Relaxed structures from a DFT study of interstitial Li at the coherent twin boundary on (111) in ZnSe (F-43m)

They can include metastable forms and reference structures, such as a clean host or a free molecule. Learned potentials proposed many of the starting structures, and made any amorphous part.

A guest at one site (LiSe120Zn120, charge +1), relaxed in r2SCAN:
241
Lattice="12.0207 -6.9402 0 0 13.8803 0 0 0 32.7394" pbc="T T T"
Se 10 -3.467 2.426
Se 4.01 -0.023 2.426
Se 8.014 -0.004 2.431
Se 12.006 0.008 2.426
Se 2.004 3.466 2.42
Se 6.028 3.473 2.426
Se 10.018 3.466 2.432
Se 4.022 6.948 2.426
Se 8.014 6.936 2.431
Se 12.018 6.917 2.426
Se 2.004 10.407 2.431
Se 6.01 10.406 2.432
Zn 11.959 -4.667 3.203
Zn 6.022 -1.167 3.249
Zn 4.069 2.274 3.203
Zn 8.025 2.303 3.249
Zn 10.006 5.773 3.249
Zn 2.004 5.851 3.203
Zn 8.003 9.243 3.249
Zn 0 9.262 3.249
Zn 4.007 9.262 3.249
Zn 10.012 -1.157 3.251
Zn 6.016 5.783 3.251
Zn 2.004 12.713 3.251
Li 2.004 3.466 4.892
Se 8.011 -4.624 5.706
Se 12.007 -4.639 5.716
Se 6.005 -1.166 5.706
Se 9.999 -1.15 5.706
Se 4.021 2.301 5.716
Se 8.017 2.317 5.706
Se 12.013 2.308 5.706
Se 2.004 5.796 5.716
Se 6.029 5.79 5.706
Se 10.023 5.774 5.706
Se 4.015 9.248 5.706
Se 2.004 12.699 5.706
Zn 8.006 -2.317 6.553
Zn 11.959 -2.282 6.593
Zn 2.004 1.081 6.593
Zn 6.076 1.115 6.571
Zn 10.013 1.159 6.553
Zn 8.022 4.623 6.553
Zn 12.017 4.616 6.553
Zn 4.069 4.658 6.593
Zn 6.015 8.1 6.553
Zn 9.952 8.055 6.571
Zn 2.004 8.168 6.571
Zn 4.011 11.556 6.553
Se 8.013 -2.317 9.001
Se 12.017 -2.315 9.018
Se 2.004 1.148 9.019
Se 6.012 1.152 9.005
Se 10.017 1.153 9.001
Se 4.011 4.625 9.018
Se 8.015 4.623 9.001
Se 2.004 8.094 9.005
Se 6.011 8.093 9.001
Se 10.016 8.092 9.005
Se 0 11.562 9.001
Se 4.007 11.562 9.001
Zn 12.016 -4.633 9.838
Zn 6.01 -1.166 9.835
Zn 10.006 -1.154 9.841
Zn 4.012 2.307 9.838
Zn 8.018 2.313 9.835
Zn 12.016 2.311 9.835
Zn 2.004 5.785 9.838
Zn 6.022 5.786 9.841
Zn 10.018 5.774 9.835
Zn 4.012 9.251 9.835
Zn 8.01 9.253 9.835
Zn 2.004 12.706 9.841
Se 6.011 -1.161 12.275
Se 10.016 -1.16 12.279
Se -0.001 2.309 12.276
Se 4.008 2.309 12.276
Se 8.014 2.309 12.275
Se 2.004 5.781 12.276
Se 6.012 5.78 12.279
Se 10.017 5.779 12.275
Se 0 9.25 12.275
Se 4.007 9.25 12.275
Se 8.014 9.249 12.275
Se 2.004 12.718 12.279
Zn 10.015 -3.474 13.101
Zn 4.008 -0.006 13.101
Zn 8.012 -0.003 13.102
Zn 2.004 3.466 13.099
Zn 6.013 3.466 13.101
Zn 10.017 3.466 13.1
Zn -0.001 6.938 13.101
Zn 4.008 6.938 13.101
Zn 8.016 6.937 13.102
Zn 2.004 10.404 13.102
Zn 6.011 10.406 13.1
Zn -0.001 13.874 13.101
Se 10.017 -3.474 15.545
Se 4.007 -0.004 15.545
Se 8.013 -0.004 15.545
Se 2.004 3.466 15.543
Se 6.011 3.466 15.545
Se 10.017 3.466 15.544
Se 0 6.936 15.545
Se 4.007 6.936 15.545
Se 8.014 6.936 15.545
Se 2.004 10.405 15.545
Se 6.011 10.406 15.544
Se 0 13.876 15.545
Zn 8.014 -2.318 16.365
Zn 2.004 1.152 16.365
Zn 6.01 1.153 16.366
Zn 10.017 1.153 16.365
Zn 0 4.622 16.365
Zn 4.007 4.622 16.365
Zn 8.014 4.623 16.365
Zn 2.004 8.092 16.366
Zn 6.011 8.093 16.365
Zn 10.018 8.093 16.366
Zn 0 11.562 16.365
Zn 4.007 11.562 16.365
Se 8.014 -2.318 18.813
Se 2.004 1.152 18.813
Se 6.01 1.152 18.814
Se 10.017 1.152 18.813
Se 0 4.622 18.813
Se 4.007 4.622 18.813
Se 8.014 4.622 18.813
Se 2.004 8.092 18.814
Se 6.01 8.093 18.813
Se 10.017 8.093 18.814
Se 0 11.563 18.813
Se 4.007 11.563 18.813
Zn 6.01 -1.161 19.629
Zn 10.017 -1.161 19.629
Zn 0 2.309 19.629
Zn 4.007 2.309 19.629
Zn 8.014 2.309 19.629
Zn 2.003 5.779 19.629
Zn 6.01 5.779 19.629
Zn 10.017 5.779 19.629
Zn 0 9.249 19.629
Zn 4.007 9.249 19.629
Zn 8.014 9.249 19.629
Zn 2.003 12.719 19.629
Se 6.01 -1.161 22.081
Se 10.017 -1.161 22.081
Se 0 2.309 22.081
Se 4.007 2.309 22.081
Se 8.014 2.309 22.081
Se 2.003 5.779 22.081
Se 6.01 5.779 22.081
Se 10.017 5.779 22.081
Se 0 9.249 22.081
Se 4.007 9.249 22.081
Se 8.014 9.249 22.081
Se 2.003 12.719 22.081
Zn 10.017 -3.474 22.899
Zn 4.007 -0.004 22.899
Zn 8.014 -0.004 22.898
Zn 2.003 3.466 22.899
Zn 6.01 3.466 22.899
Zn 10.017 3.466 22.898
Zn 0 6.936 22.899
Zn 4.007 6.936 22.899
Zn 8.014 6.936 22.898
Zn 2.003 10.406 22.898
Zn 6.01 10.406 22.898
Zn 0 13.876 22.899
Se 10.017 -3.475 25.361
Se 4.007 -0.004 25.361
Se 8.014 -0.004 25.36
Se 2.003 3.466 25.361
Se 6.01 3.466 25.361
Se 10.017 3.466 25.36
Se 0 6.936 25.361
Se 4.007 6.936 25.361
Se 8.014 6.936 25.36
Se 2.003 10.406 25.36
Se 6.01 10.406 25.36
Se 0 13.876 25.361
Zn 6.01 -1.161 26.17
Zn 10.017 -1.161 26.17
Zn 0 2.309 26.171
Zn 4.007 2.309 26.171
Zn 8.014 2.309 26.17
Zn 2.003 5.779 26.171
Zn 6.01 5.779 26.17
Zn 10.017 5.779 26.17
Zn 0 9.249 26.17
Zn 4.007 9.249 26.17
Zn 8.014 9.249 26.17
Zn 2.003 12.719 26.17
Se 6.01 -1.161 28.629
Se 10.016 -1.16 28.63
Se 0 2.309 28.632
Se 4.007 2.309 28.632
Se 8.014 2.309 28.629
Se 2.003 5.779 28.632
Se 6.011 5.78 28.63
Se 10.018 5.779 28.629
Se 0 9.249 28.629
Se 4.007 9.249 28.629
Se 8.014 9.25 28.629
Se 2.003 12.718 28.63
Zn 8.013 -2.318 29.434
Zn 12.019 -2.317 29.431
Zn 2.003 1.15 29.431
Zn 6.012 1.152 29.434
Zn 10.017 1.153 29.434
Zn 4.009 4.624 29.431
Zn 8.015 4.622 29.434
Zn 2.003 8.094 29.434
Zn 6.011 8.094 29.434
Zn 10.016 8.092 29.434
Zn -0.001 11.562 29.434
Zn 4.008 11.562 29.434
Se 8.011 -2.316 31.898
Se 12.013 -2.313 31.901
Se 2.004 1.143 31.901
Se 6.013 1.151 31.898
Se 10.015 1.154 31.898
Se 4.015 4.627 31.901
Se 8.016 4.624 31.897
Se 2.004 8.096 31.898
Se 6.013 8.094 31.898
Se 10.015 8.091 31.898
Se 0 11.56 31.898
Se 4.007 11.56 31.898
Zn 2.004 3.466 32.628
Zn 10.008 -3.478 32.699
Zn 4.015 -0.01 32.699
Zn 8.016 -0.005 32.707
Zn 6.02 3.462 32.699
Zn 10.017 3.466 32.708
Zn -0.001 6.946 32.699
Zn 4.008 6.946 32.699
Zn 8.012 6.935 32.707
Zn 12.012 6.93 32.699
Zn 2.004 10.409 32.707
Zn 6.01 10.406 32.708

A guest at one site (LiSe120Zn120, charge +1), relaxed in r2SCAN:
241
Lattice="12.0207 -6.9402 0 0 13.8803 0 0 0 32.7394" pbc="T T T"
Se 6.015 -3.473 2.433
Se 10.018 -3.47 2.435
Se 0 0 2.438
Se 4.007 -0.001 2.435
Se 8.014 0 2.422
Se 2.003 3.47 2.435
Se 6.006 3.467 2.433
Se 10.017 3.471 2.435
Se 0 6.946 2.433
Se 4.007 6.94 2.422
Se 8.014 6.94 2.435
Se 2.004 10.411 2.435
Zn 8.018 -4.629 3.244
Zn 2.004 -1.157 3.239
Zn 6.015 -1.157 3.229
Zn 10.016 -1.153 3.229
Zn 0 2.314 3.239
Zn 4.004 2.311 3.244
Zn 8.011 2.31 3.229
Zn 2.005 5.788 3.229
Zn 6.006 5.783 3.229
Zn 10.017 5.783 3.239
Zn 0 9.258 3.244
Zn 4.01 9.25 3.229
Se 8.02 -4.63 5.713
Se 2.007 -1.158 5.71
Se 6.021 -1.156 5.693
Se 10.012 -1.148 5.693
Se 0 2.317 5.71
Se 4 2.31 5.713
Se 8.009 2.304 5.693
Se 2.009 5.793 5.693
Se 6 5.784 5.693
Se 10.014 5.782 5.71
Se 4.012 9.244 5.693
Se 0 9.261 5.713
Zn 10.023 -5.786 6.515
Zn 4.022 -2.322 6.475
Zn 8.019 -2.313 6.515
Zn 1.998 1.154 6.515
Zn 6.007 1.152 6.515
Zn 10.015 1.162 6.515
Zn 0 4.645 6.476
Zn 4.002 4.627 6.515
Zn 7.999 4.618 6.475
Zn 2.006 8.102 6.515
Zn 6.013 8.093 6.515
Zn 0 11.574 6.515
Se 10.044 -5.799 9.01
Se 4.089 -2.36 8.952
Se 8.034 -2.322 8.984
Se 1.978 1.142 9.011
Se 5.994 1.144 8.984
Se 10.015 1.178 8.984
Se 3.988 4.619 8.984
Se 7.932 4.58 8.952
Se 0 4.721 8.952
Se 2.007 8.118 8.984
Se 6.028 8.084 8.984
Se 0 11.597 9.01
Zn 8.014 -4.626 9.823
Zn 2.152 -1.242 9.752
Zn 6.049 -1.155 9.821
Zn 9.997 -1.124 9.821
Zn 4.008 2.314 9.822
Zn 7.996 2.279 9.821
Zn 0 2.484 9.752
Zn 9.869 5.698 9.752
Zn 2.024 5.816 9.821
Zn 5.972 5.785 9.821
Zn 4.025 9.219 9.821
Zn 0 9.253 9.822
Li 0 -0.001 10.629
Se 1.982 -1.144 12.244
Se 0 2.288 12.245
Se 10.039 5.796 12.244
Se 8.009 -4.623 12.266
Se 6.007 -1.156 12.266
Se 10.019 -1.16 12.266
Se 4.013 2.317 12.266
Se 8.016 2.316 12.266
Se 2.003 5.78 12.266
Se 6.014 5.784 12.266
Se 0 9.247 12.265
Se 4.005 9.256 12.266
Zn 6.004 -3.466 13.099
Zn 10.004 -3.471 13.09
Zn 4.013 0.012 13.09
Zn 8.014 0 13.099
Zn 2.017 3.469 13.09
Zn 6.017 3.474 13.099
Zn 10.025 3.459 13.09
Zn 0 6.933 13.099
Zn 4.007 6.94 13.098
Zn 8.008 6.952 13.09
Zn 1.996 10.399 13.09
Zn 0 0 13.265
Se 6.012 -3.471 15.54
Se 10.021 -3.47 15.533
Se 4.006 -0.004 15.533
Se 8.014 0 15.54
Se 2 3.47 15.533
Se 6.009 3.469 15.54
Se 10.015 3.473 15.533
Se 0 6.942 15.54
Se 4.007 6.94 15.54
Se 8.016 6.937 15.533
Se 2.006 10.413 15.533
Se 0 0 15.635
Zn 9.986 -5.765 16.391
Zn 4.011 -2.315 16.37
Zn 8.015 -2.313 16.365
Zn 2.035 1.175 16.391
Zn 6.011 1.156 16.365
Zn 10.017 1.157 16.365
Zn 0 4.63 16.369
Zn 4.007 4.628 16.365
Zn 8.011 4.625 16.37
Zn 2.005 8.097 16.365
Zn 6.01 8.096 16.365
Zn 0 11.53 16.391
Se 10.013 -5.781 18.827
Se 4.008 -2.314 18.811
Se 8.015 -2.314 18.809
Se 2.009 1.159 18.826
Se 6.01 1.156 18.809
Se 10.018 1.157 18.809
Se 0 4.627 18.811
Se 4.007 4.626 18.809
Se 8.014 4.626 18.811
Se 2.004 8.098 18.809
Se 6.011 8.096 18.809
Se 0 11.561 18.826
Zn 8.007 -4.623 19.643
Zn 2.007 -1.159 19.641
Zn 6.012 -1.156 19.634
Zn 10.017 -1.156 19.634
Zn 0 2.317 19.64
Zn 4.014 2.317 19.643
Zn 8.014 2.312 19.634
Zn 2.005 5.784 19.634
Zn 6.009 5.784 19.634
Zn 10.014 5.781 19.641
Zn 0 9.246 19.643
Zn 4.008 9.252 19.634
Se 8.012 -4.626 22.086
Se 2.004 -1.157 22.085
Se 6.011 -1.157 22.08
Se 10.017 -1.157 22.08
Se 0 2.314 22.085
Se 4.009 2.314 22.086
Se 8.014 2.313 22.08
Se 2.004 5.783 22.08
Se 6.011 5.783 22.08
Se 10.017 5.783 22.085
Se 0 9.251 22.086
Se 4.007 9.253 22.08
Zn 6.008 -3.469 22.909
Zn 10.017 -3.469 22.908
Zn 0 0 22.91
Zn 4.009 0 22.908
Zn 8.014 0 22.907
Zn 2.004 3.471 22.908
Zn 6.013 3.471 22.909
Zn 10.017 3.469 22.908
Zn 0 6.937 22.909
Zn 4.007 6.94 22.907
Zn 8.013 6.94 22.908
Zn 2.005 10.409 22.908
Se 6.01 -3.47 25.363
Se 10.017 -3.47 25.363
Se 0 0 25.364
Se 4.007 0 25.363
Se 8.014 0 25.362
Se 2.003 3.47 25.363
Se 6.011 3.47 25.363
Se 10.017 3.47 25.363
Se 0 6.939 25.363
Se 4.007 6.94 25.362
Se 8.014 6.94 25.363
Se 2.004 10.41 25.363
Zn 8.014 -4.627 26.18
Zn 2.004 -1.157 26.182
Zn 6.011 -1.157 26.181
Zn 10.017 -1.157 26.181
Zn 0 2.314 26.182
Zn 4.007 2.313 26.18
Zn 8.014 2.313 26.181
Zn 2.004 5.784 26.181
Zn 6.01 5.783 26.181
Zn 10.017 5.783 26.182
Zn 0 9.254 26.18
Zn 4.007 9.253 26.181
Se 8.015 -4.627 28.632
Se 2.004 -1.157 28.635
Se 6.011 -1.157 28.633
Se 10.018 -1.156 28.633
Se 0 2.314 28.635
Se 4.006 2.313 28.632
Se 8.013 2.313 28.633
Se 2.003 5.784 28.633
Se 6.01 5.783 28.633
Se 10.017 5.783 28.635
Se 0 9.255 28.632
Se 4.008 9.254 28.633
Zn 10.018 -5.784 29.446
Zn 4.008 -2.314 29.446
Zn 8.015 -2.314 29.443
Zn 2.003 1.156 29.446
Zn 6.009 1.157 29.443
Zn 10.018 1.158 29.443
Zn 0 4.627 29.446
Zn 4.006 4.626 29.443
Zn 8.013 4.626 29.446
Zn 2.003 8.098 29.443
Zn 6.012 8.097 29.443
Zn 0 11.567 29.446
Se 10.018 -5.784 31.904
Se 4.008 -2.314 31.905
Se 8.015 -2.315 31.901
Se 2.003 1.156 31.904
Se 6.008 1.156 31.901
Se 10.018 1.159 31.901
Se 0 4.628 31.905
Se 4.006 4.625 31.901
Se 8.013 4.626 31.905
Se 2.003 8.099 31.901
Se 6.013 8.096 31.901
Se 0 11.568 31.904
Zn 6.013 -3.471 32.71
Zn 10.018 -3.471 32.712
Zn 0 0 32.713
Zn 4.006 0 32.712
Zn 8.014 0 32.702
Zn 2.003 3.47 32.712
Zn 6.008 3.469 32.71
Zn 10.017 3.471 32.712
Zn 0 6.943 32.71
Zn 4.007 6.94 32.702
Zn 8.015 6.94 32.712
Zn 2.004 10.411 32.712

A guest at one site (LiSe120Zn120, charge +1), relaxed in r2SCAN:
241
Lattice="12.0207 -6.9402 0 0 13.8803 0 0 0 32.7394" pbc="T T T"
Se 5.992 -3.461 2.431
Se 9.938 -3.424 2.398
Se 7.997 0.012 2.431
Se 12.019 -0.02 2.431
Se 6.09 3.516 2.398
Se 10.036 3.479 2.431
Se 4.008 6.92 2.431
Se 8.031 6.952 2.431
Se 2.003 10.319 2.398
Se 0.026 0.015 2.453
Se 3.981 0.015 2.453
Se 2.003 3.44 2.453
Zn 11.875 -4.542 3.195
Zn 4.153 2.398 3.195
Zn 2.003 12.555 3.195
Zn 6.01 -1.156 3.268
Zn 10 -1.123 3.265
Zn 8.051 2.312 3.265
Zn 12 2.282 3.265
Zn 2.003 5.783 3.268
Zn 6.027 5.817 3.265
Zn 10.018 5.784 3.268
Zn 4.027 9.222 3.265
Zn 7.976 9.252 3.265
Li 2.004 1.157 4.082
Se 8.017 -4.626 5.71
Se 6.014 -1.158 5.711
Se 10.019 -1.159 5.71
Se 2.004 -1.13 5.689
Se 0.023 2.301 5.689
Se 3.984 2.301 5.689
Se 8.011 2.314 5.71
Se 2.004 5.788 5.711
Se 6.009 5.782 5.71
Se 10.014 5.782 5.711
Se 0.001 9.257 5.71
Se 4.006 9.257 5.71
Zn 4.018 -2.313 6.54
Zn 8.019 -2.316 6.548
Zn 6.016 1.148 6.54
Zn 10.017 1.157 6.548
Zn 0.005 4.637 6.54
Zn 4.002 4.637 6.54
Zn 8.009 4.624 6.548
Zn 12.01 4.627 6.54
Zn 2.004 8.104 6.548
Zn 6.01 8.097 6.548
Zn 10.011 8.088 6.54
Zn 2.004 1.157 6.719
Se 10.018 -5.78 8.988
Se 4.005 -2.313 8.988
Se 8.012 -2.311 8.995
Se 6.01 1.16 8.988
Se 10.018 1.158 8.995
Se -0.001 4.626 8.988
Se 4.009 4.626 8.988
Se 8.016 4.629 8.995
Se 2.004 8.096 8.995
Se 6.011 8.098 8.995
Se 0.002 11.568 8.988
Se 2.004 1.158 9.092
Zn 8.012 -4.624 9.823
Zn 6.009 -1.154 9.823
Zn 10.015 -1.154 9.823
Zn 8.016 2.316 9.823
Zn 2.004 5.783 9.823
Zn 6.013 5.786 9.823
Zn 10.019 5.786 9.823
Zn 0.001 9.252 9.823
Zn 4.007 9.252 9.823
Zn 11.99 -4.608 9.85
Zn 4.038 2.333 9.85
Zn 2.004 12.689 9.85
Se 8.015 -4.625 12.266
Se 12.016 -4.623 12.284
Se 6.011 -1.155 12.264
Se 10.018 -1.156 12.266
Se 4.012 2.318 12.284
Se 8.014 2.315 12.266
Se 2.004 5.785 12.265
Se 6.011 5.785 12.266
Se 10.018 5.785 12.265
Se 0.001 9.255 12.266
Se 4.007 9.255 12.266
Se 2.004 12.719 12.284
Zn 6.011 -3.469 13.09
Zn 10.01 -3.465 13.1
Zn 4.012 -0.001 13.098
Zn 8.015 0.002 13.09
Zn 2.004 3.476 13.098
Zn 6.018 3.476 13.1
Zn 10.018 3.471 13.09
Zn 0 6.942 13.09
Zn 4.008 6.942 13.09
Zn 8.014 6.942 13.09
Zn 12.017 6.939 13.098
Zn 2.004 10.403 13.1
Se 6.011 -3.469 15.536
Se 10.016 -3.467 15.543
Se 0 0.001 15.542
Se 4.008 0.001 15.542
Se 8.014 0.002 15.536
Se 2.004 3.472 15.542
Se 6.013 3.473 15.543
Se 10.018 3.472 15.536
Se 0.001 6.941 15.536
Se 4.007 6.941 15.536
Se 8.015 6.942 15.536
Se 2.004 10.409 15.543
Zn 10.016 -5.782 16.36
Zn 4.008 -2.313 16.36
Zn 8.012 -2.31 16.36
Zn 2.004 1.158 16.36
Zn 6.012 1.158 16.36
Zn 10.018 1.158 16.357
Zn 0 4.629 16.36
Zn 4.008 4.629 16.36
Zn 8.017 4.63 16.36
Zn 2.004 8.095 16.36
Zn 6.011 8.098 16.357
Zn 0 11.567 16.36
Se 10.017 -5.782 18.809
Se 4.008 -2.313 18.809
Se 8.013 -2.312 18.809
Se 2.004 1.158 18.809
Se 6.011 1.158 18.809
Se 10.018 1.158 18.806
Se 0 4.629 18.809
Se 4.008 4.629 18.809
Se 8.015 4.629 18.809
Se 2.004 8.097 18.809
Se 6.011 8.098 18.806
Se 0 11.568 18.809
Zn 8.014 -4.625 19.624
Zn 2.004 -1.156 19.623
Zn 6.01 -1.155 19.625
Zn 10.017 -1.155 19.624
Zn 0 2.315 19.623
Zn 4.008 2.315 19.623
Zn 8.015 2.315 19.624
Zn 2.004 5.784 19.625
Zn 6.011 5.785 19.624
Zn 10.018 5.785 19.625
Zn 0 9.254 19.624
Zn 4.008 9.254 19.624
Se 8.014 -4.626 22.077
Se 2.004 -1.156 22.076
Se 6.011 -1.156 22.078
Se 10.018 -1.156 22.077
Se 0 2.314 22.076
Se 4.008 2.315 22.076
Se 8.014 2.314 22.077
Se 2.004 5.784 22.078
Se 6.011 5.784 22.077
Se 10.018 5.784 22.078
Se 0 9.254 22.077
Se 4.007 9.254 22.077
Zn 6.011 -3.47 22.894
Zn 10.017 -3.469 22.894
Zn 0.001 0.001 22.893
Zn 4.007 0.001 22.893
Zn 8.014 0.001 22.894
Zn 2.004 3.47 22.893
Zn 6.011 3.471 22.894
Zn 10.018 3.47 22.894
Zn 0 6.941 22.894
Zn 4.008 6.941 22.894
Zn 8.014 6.941 22.894
Zn 2.004 10.411 22.894
Se 6.011 -3.47 25.358
Se 10.017 -3.469 25.358
Se 0.001 0.001 25.356
Se 4.006 0.001 25.356
Se 8.015 0 25.358
Se 2.004 3.47 25.356
Se 6.011 3.471 25.358
Se 10.017 3.47 25.358
Se 0 6.942 25.358
Se 4.007 6.942 25.358
Se 8.013 6.94 25.358
Se 2.004 10.41 25.358
Zn 8.015 -4.627 26.169
Zn 2.004 -1.157 26.166
Zn 6.01 -1.156 26.163
Zn 10.019 -1.156 26.169
Zn 0 2.314 26.166
Zn 4.008 2.314 26.166
Zn 8.013 2.313 26.169
Zn 2.004 5.783 26.163
Zn 6.009 5.784 26.169
Zn 10.018 5.784 26.163
Zn 0 9.255 26.169
Zn 4.008 9.255 26.169
Se 8.015 -4.628 28.63
Se 2.004 -1.157 28.627
Se 6.008 -1.155 28.624
Se 10.019 -1.157 28.63
Se -0.001 2.314 28.627
Se 4.008 2.314 28.627
Se 8.013 2.312 28.63
Se 2.004 5.781 28.624
Se 6.009 5.783 28.63
Se 10.019 5.785 28.624
Se -0.001 9.255 28.63
Se 4.008 9.255 28.63
Zn 10.019 -5.785 29.433
Zn 4.008 -2.311 29.433
Zn 8.011 -2.312 29.426
Zn 2.004 1.157 29.422
Zn 6.009 1.155 29.433
Zn 10.017 1.157 29.435
Zn 0.003 4.627 29.433
Zn 4.004 4.627 29.433
Zn 8.017 4.629 29.425
Zn 2.004 8.094 29.425
Zn 6.01 8.097 29.435
Zn -0.001 11.57 29.433
Se 10.021 -5.786 31.902
Se 4.007 -2.308 31.902
Se 8.003 -2.307 31.889
Se 2.003 1.157 31.893
Se 6.006 1.154 31.902
Se 10.017 1.157 31.9
Se 0.005 4.625 31.902
Se 4.002 4.625 31.902
Se 8.025 4.633 31.889
Se 2.003 8.084 31.889
Se 6.01 8.097 31.9
Se 0 11.572 31.902
Zn 10.008 -3.464 32.666
Zn 0.008 0.005 32.702
Zn 3.999 0.005 32.702
Zn 8.015 0.002 32.707
Zn 12.018 0 32.707
Zn 2.003 3.461 32.702
Zn 6.02 3.476 32.666
Zn 10.019 3.468 32.707
Zn 4.01 6.94 32.707
Zn 8.012 6.943 32.707
Zn 2.004 10.399 32.666
Zn 6.009 10.408 32.707
